Relaxed structures: Fm-3m SrF2(110) on Fd-3m ZnCr2O4(110)

2 cells of SrF2(110) on 1 of ZnCr2O4(110), with [001] along [1-10]; the film is strained by +2.2% and +1.0% in the plane and −1.4% along its normal. The learned potential PET-MAD placed the film on the substrate, for up to three pairs of terminations. DFT then relaxed up to 6 Å on each side of the interface, with the rest of the substrate held and the rest of the film rigid, and the same atoms of each slab alone.

The interface (28 Cr, 36 F, 56 O, 18 Sr and 14 Zn atoms), relaxed in r2SCAN+rVV10:
152
Lattice="5.899 0 0 0 8.2434 0 0 0 53.76" pbc="T T F"
O 0.013 5.864 7.341
O 0.001 2.295 7.743
Cr 0.004 4.18 7.776
Zn 0.002 7.149 8.76
O 1.529 0.111 9.075
O 4.374 0.111 9.073
Cr 1.342 1.935 9.15
Cr 4.558 1.937 9.146
O 1.392 3.936 9.115
O 4.508 3.94 9.11
Zn 2.95 4.939 9.365
O 2.952 1.991 10.256
Cr 2.953 8.187 10.34
O 5.898 2.176 10.517
Cr 0 4.127 10.605
O 0 6.064 10.642
O 2.95 6.27 10.66
Zn 0 0.934 12.05
Zn 2.949 3.043 11.973
O 1.359 4.211 12.014
O 4.539 4.211 12.013
Cr 1.462 6.216 11.997
Cr 4.438 6.215 11.997
O 1.643 8.156 11.981
O 4.256 8.156 11.981
O 0 6.109 13.324
O 2.95 6.256 13.324
Cr 2.95 0 13.465
Cr 0 4.122 13.465
O 2.95 1.987 13.605
O 0 2.135 13.605
O 1.615 0.074 14.94
O 4.284 0.074 14.94
Cr 1.475 2.061 14.94
Cr 4.424 2.061 14.94
O 1.334 4.048 14.94
O 4.565 4.048 14.94
Zn 2.95 5.152 14.94
Zn 0 7.213 14.94
O 2.95 1.987 16.274
O 0 2.135 16.274
Cr 2.95 0 16.414
Cr 0 4.122 16.414
O 0 6.109 16.555
O 2.95 6.256 16.555
Zn 0 1.03 17.889
Zn 2.95 3.091 17.889
O 1.334 4.196 17.889
O 4.565 4.196 17.889
Cr 1.475 6.183 17.889
Cr 4.424 6.183 17.889
O 1.615 8.17 17.889
O 4.284 8.17 17.889
O 0 6.109 19.224
O 2.95 6.256 19.224
Cr 2.95 0 19.364
Cr 0 4.122 19.364
O 2.95 1.987 19.504
O 0 2.135 19.504
O 1.615 0.074 20.839
O 4.284 0.074 20.839
Cr 1.475 2.061 20.839
Cr 4.424 2.061 20.839
O 1.334 4.048 20.839
O 4.565 4.048 20.839
Zn 2.95 5.152 20.839
Zn 0 7.213 20.839
O 2.95 1.987 22.173
O 0 2.135 22.173
Cr 2.95 0 22.314
Cr 0 4.122 22.314
O 0 6.109 22.454
O 2.95 6.256 22.454
Zn 0.01 0.962 23.738
Zn 2.959 3.078 23.777
O 1.34 4.197 23.791
O 4.568 4.201 23.803
Cr 1.476 6.192 23.787
Cr 4.436 6.194 23.784
O 1.639 8.166 23.792
O 4.286 8.161 23.768
O 0.007 6.11 25.1
O 2.961 6.25 25.125
O 0.019 2.171 25.328
Cr 0.014 4.154 25.261
Cr 2.984 8.236 25.331
O 3.013 1.995 25.427
Zn 3.008 4.942 26.491
O 4.387 0.116 26.646
Cr 1.43 1.956 26.599
O 1.605 0.126 26.669
Cr 4.569 1.953 26.664
O 1.383 3.991 26.703
O 4.623 4.013 26.808
Zn 0.036 7.208 26.823
O 0.078 2.091 27.995
Cr 0.13 4.133 28.205
O 0.176 5.97 28.216
F 1.642 4.026 29.561
F 5.019 4.01 30.001
Sr 0.694 1.846 30.357
Sr 0.772 6.312 30.413
F 2.174 8.234 30.475
F 5.231 8.188 30.517
F 2.262 2.131 32.283
Sr 3.784 4.066 32.286
F 2.318 6.032 32.329
Sr 3.713 8.196 32.312
F 5.186 2.064 32.357
F 5.2 6.064 32.368
Sr 0.8 2.019 34.338
F 2.277 4.065 34.334
F 5.227 4.065 34.331
Sr 0.801 6.119 34.346
F 2.238 8.197 34.326
F 5.236 8.191 34.332
F 2.288 2.007 36.343
F 5.213 2.009 36.342
Sr 3.751 4.069 36.343
F 2.288 6.129 36.343
F 5.213 6.13 36.342
Sr 3.751 8.19 36.343
Sr 0.801 2.008 38.357
F 2.263 4.07 38.356
F 5.237 4.068 38.356
Sr 0.801 6.13 38.357
F 2.263 8.191 38.356
F 5.237 8.189 38.356
F 2.288 2.007 40.37
F 5.213 2.009 40.37
Sr 3.751 4.069 40.37
F 2.288 6.129 40.37
F 5.213 6.13 40.37
Sr 3.751 8.19 40.37
Sr 0.801 2.009 42.36
F 2.269 4.068 42.398
F 5.235 4.068 42.398
Sr 0.801 6.13 42.36
F 2.269 8.189 42.398
F 5.235 8.189 42.398
F 2.292 2.005 44.372
F 5.207 2.006 44.372
F 2.292 6.127 44.372
F 5.207 6.128 44.372
Sr 3.75 4.066 44.471
Sr 3.75 8.188 44.471
Sr 0.801 2.003 46.246
Sr 0.801 6.125 46.246
F 2.16 4.065 46.382
F 5.342 4.065 46.383
F 2.16 8.187 46.382
F 5.342 8.186 46.383

The strained slab of Fm-3m SrF2(110) alone (36 F and 18 Sr atoms), relaxed in r2SCAN+rVV10:
54
Lattice="5.899 0 0 0 8.2434 0 0 0 30.24" pbc="T T F"
F 2.148 4.06 7.094
F 5.33 4.059 7.094
F 2.148 8.181 7.094
F 5.33 8.181 7.094
Sr 0.789 1.998 7.23
Sr 0.789 6.12 7.23
Sr 3.739 4.061 9.005
Sr 3.739 8.183 9.005
F 2.281 2 9.104
F 5.196 2.001 9.105
F 2.281 6.122 9.104
F 5.196 6.122 9.105
Sr 0.789 2.002 11.115
F 2.256 4.062 11.079
F 5.221 4.062 11.079
Sr 0.789 6.123 11.115
F 2.256 8.184 11.079
F 5.221 8.184 11.079
F 2.275 2.002 13.106
F 5.2 2.003 13.106
Sr 3.738 4.063 13.106
F 2.275 6.123 13.106
F 5.2 6.125 13.106
Sr 3.738 8.185 13.106
Sr 0.789 2.002 15.12
F 2.251 4.064 15.12
F 5.225 4.062 15.12
Sr 0.789 6.124 15.12
F 2.251 8.186 15.12
F 5.225 8.184 15.12
F 2.275 2.002 17.134
F 5.2 2.003 17.133
Sr 3.738 4.063 17.134
F 2.275 6.123 17.134
F 5.2 6.125 17.133
Sr 3.738 8.185 17.134
Sr 0.789 2.003 19.123
Sr 0.789 6.125 19.123
F 2.257 4.062 19.162
F 5.223 4.062 19.161
F 2.257 8.184 19.162
F 5.223 8.184 19.161
F 2.28 2 21.136
F 5.195 2.001 21.136
F 2.28 6.122 21.136
F 5.195 6.122 21.136
Sr 3.738 4.061 21.235
Sr 3.738 8.183 21.235
Sr 0.788 1.998 23.009
Sr 0.788 6.12 23.009
F 2.148 4.06 23.146
F 5.329 4.059 23.146
F 2.148 8.181 23.146
F 5.329 8.181 23.146
